Relaxed surfaces of Sc6B10Hg2Bi (P3m1)

Miller indices refer to the conventional cell with roughly a = 3.2 Å, c = 28.2 Å. A slab's termination, or an adsorbate's site, needn't be the most stable one. Unless it was free, the lattice is the bulk crystal's, which may come from another functional.

A (0001) slab (10 B, 1 Bi, 2 Hg and 6 Sc atoms), relaxed in PBEsol with the first 15 atoms held:
19
Lattice="3.1574 0 0 -1.5787 2.7344 0 0 0 39.9726" pbc="T T F"
B 1.579 0.911 11.697
B 0 1.823 11.707
Sc 0 0 13.462
B 1.579 0.911 15.191
B 0 1.823 15.191
Sc 0 0 16.926
B 1.579 0.911 18.662
B 0 1.823 18.662
Sc 0 0 20.399
B 1.579 0.911 22.133
B 0 1.823 22.133
Sc 0 0 23.864
B 1.579 0.911 25.626
B 0 1.823 25.621
Sc 0 0 27.279
Bi 0 1.823 7.454
Sc 0 0 10.053
Hg 0 1.823 29.703
Hg 0 1.823 32.601
